Relaxed structures: Ga2SeTe2

In Ga2SeTe2, a fraction x of the Se atoms was replaced by S. Every composition used one cell of 10 atoms with 2 of these sites, and the atoms and the lattice relaxed.

Ga2SeTe2 (Cm), relaxed in r2SCAN (VASP):
{"group": "Cm", "cell": {"a": 7.265, "b": 12.216, "c": 4.145, "beta": 124.79}, "sites": [["Ga", "4b", 0.0006, 0.1549, 0.001], ["Se", "2a", 0.265, 0.5, 0.7639], ["Te", "4b", 0.2831, 0.156, 0.7833]]}

Ga2SeTe2 (Cm), relaxed in PBEsol (VASP):
{"group": "Cm", "cell": {"a": 7.118, "b": 12.081, "c": 4.109, "beta": 125.22}, "sites": [["Ga", "4b", 0.4994, 0.3458, 0.9993], ["Se", "2a", 0.2499, 0.5, 0.7509], ["Te", "4b", 0.2918, 0.1512, 0.7915]]}

Ga2SeTe2 (Cm), relaxed in HSE06 (VASP):
{"group": "Cm", "cell": {"a": 7.286, "b": 12.206, "c": 4.148, "beta": 124.7}, "sites": [["Ga", "4b", 0.0011, 0.155, 0.001], ["Se", "2a", 0.2669, 0.5, 0.7674], ["Te", "4b", 0.2817, 0.1565, 0.7816]]}

Ga4SeSTe4 (Cm), relaxed in PBEsol (VASP):
{"group": "Cm", "cell": {"a": 7.091, "b": 11.987, "c": 7.085, "beta": 109.25}, "sites": [["Ga", "4b", 0.0014, 0.3454, 0.4984], ["Ga", "4b", 0.0019, 0.1498, 0.9988], ["S", "2a", 0.1147, 0, 0.8819], ["Se", "2a", 0.1278, 0.5, 0.3723], ["Te", "4b", 0.1042, 0.3469, 0.8955], ["Te", "4b", 0.1051, 0.1493, 0.3963]]}

Ga4SeSTe4 (Cm), relaxed in HSE06 (VASP):
{"group": "Cm", "cell": {"a": 7.259, "b": 12.101, "c": 7.258, "beta": 110.41}, "sites": [["Ga", "4b", 0.0004, 0.3446, 0.4992], ["Ga", "4b", 0.0007, 0.1508, 0.9996], ["S", "2a", 0.1069, 0, 0.8911], ["Se", "2a", 0.1203, 0.5, 0.382], ["Te", "4b", 0.1093, 0.3418, 0.8901], ["Te", "4b", 0.1099, 0.1544, 0.3908]]}

Ga2STe2 (Cm), relaxed in r2SCAN (VASP):
{"group": "Cm", "cell": {"a": 7.18, "b": 12.018, "c": 4.133, "beta": 125.12}, "sites": [["Ga", "4b", 0.4958, 0.3493, 0.9958], ["S", "2a", 0.2746, 0.5, 0.7751], ["Te", "4b", 0.2831, 0.1553, 0.7829]]}

Ga2STe2 (Cm), relaxed in PBEsol (VASP):
{"group": "Cm", "cell": {"a": 7.04, "b": 11.892, "c": 4.1, "beta": 125.61}, "sites": [["Ga", "4b", 0.4944, 0.35, 0.9942], ["S", "2a", 0.2605, 0.5, 0.7612], ["Te", "4b", 0.2915, 0.1509, 0.7914]]}

Ga2STe2 (Cm), relaxed in HSE06 (VASP):
{"group": "Cm", "cell": {"a": 7.224, "b": 11.999, "c": 4.14, "beta": 124.96}, "sites": [["Ga", "4b", 0.4966, 0.3489, 0.9965], ["S", "2a", 0.2783, 0.5, 0.7788], ["Te", "4b", 0.2805, 0.1559, 0.7803]]}
